Relaxed surfaces of CuCr2Se4 (Fd-3m)

Miller indices refer to the conventional cell with roughly a = 10.3 Å. A slab's termination, or an adsorbate's site, needn't be the most stable one. Unless it was free, the lattice is the bulk crystal's, which may come from another functional.

A (111) slab (8 Cr, 4 Cu and 16 Se atoms, net moment 20.7 μB), relaxed in RPBE with the first 14 atoms held:
28
Lattice="7.4479 0 0 -3.724 6.4501 0 0 0 25.6823" pbc="T T F"
Cr 0 2.15 10.181
Cr 3.724 2.15 10.181
Cr 1.862 5.375 10.181
Se 1.862 3.225 11.552
Se 3.846 0.07 11.651
Se 7.326 0.07 11.651
Se 5.586 3.084 11.651
Cu -1.862 5.375 12.461
Cr 5.586 1.075 13.221
Cu 1.862 3.225 13.981
Se -0.122 2.08 14.791
Se 3.846 2.08 14.791
Se 1.862 5.516 14.791
Se -1.862 5.375 14.891
Cr 1.862 3.225 7.416
Cu -1.862 5.375 8.124
Se 1.862 1.182 8.654
Se 0.093 4.246 8.654
Se 3.631 4.246 8.654
Se 5.586 1.075 8.803
Cr -1.862 3.232 16.3
Cr -3.718 6.447 16.3
Cr -0.006 6.447 16.3
Se 5.586 1.075 17.643
Se 1.862 0.905 17.703
Se -0.148 4.385 17.703
Se 3.872 4.385 17.703
Cu 1.862 3.225 17.856

A (111) slab with Cl added as an adsorbate (1 Cl, 8 Cr, 4 Cu and 16 Se atoms, net moment 19.7 μB), relaxed in RPBE with the first 19 atoms held:
29
Lattice="7.4479 0 0 -3.724 6.4501 0 0 0 25.6823" pbc="T T F"
Cu 1.862 3.225 6.576
Se 1.862 0.905 6.729
Se -0.148 4.385 6.729
Se 3.872 4.385 6.729
Se 5.586 1.075 6.789
Cr -1.862 3.232 8.132
Cr -3.718 6.447 8.132
Cr -0.006 6.447 8.132
Se -1.862 5.375 9.542
Se -0.122 2.08 9.641
Se 3.846 2.08 9.641
Se 1.862 5.516 9.641
Cu 1.862 3.225 10.451
Cr 5.586 1.075 11.211
Cu -1.862 5.375 11.971
Se 3.846 0.07 12.781
Se 7.326 0.07 12.781
Se 5.586 3.084 12.781
Se 1.862 3.225 12.88
Cr -0.044 2.124 14.233
Cr 3.768 2.124 14.233
Cr 1.862 5.426 14.233
Se 5.586 1.075 15.647
Se 1.862 1.228 15.741
Se 0.135 4.222 15.744
Se 3.589 4.222 15.744
Cu -1.862 5.373 16.285
Cr 1.862 3.221 17.128
Cl 1.862 3.169 19.306

A (111) slab (8 Cr, 4 Cu and 16 Se atoms, net moment 20.7 μB), relaxed in RPBE with the first 19 atoms held:
28
Lattice="7.4479 0 0 -3.724 6.4501 0 0 0 25.6823" pbc="T T F"
Cu 1.862 3.225 6.576
Se 1.862 0.905 6.729
Se -0.148 4.385 6.729
Se 3.872 4.385 6.729
Se 5.586 1.075 6.789
Cr -1.862 3.232 8.132
Cr -3.718 6.447 8.132
Cr -0.006 6.447 8.132
Se -1.862 5.375 9.542
Se -0.122 2.08 9.641
Se 3.846 2.08 9.641
Se 1.862 5.516 9.641
Cu 1.862 3.225 10.451
Cr 5.586 1.075 11.211
Cu -1.862 5.375 11.971
Se 3.846 0.07 12.781
Se 7.326 0.07 12.781
Se 5.586 3.084 12.781
Se 1.862 3.225 12.88
Cr -0.04 2.127 14.226
Cr 3.764 2.127 14.226
Cr 1.862 5.421 14.226
Se 5.586 1.075 15.637
Se 1.862 1.179 15.746
Se 0.09 4.248 15.747
Se 3.634 4.248 15.747
Cu -1.862 5.375 16.301
Cr 1.862 3.224 16.97
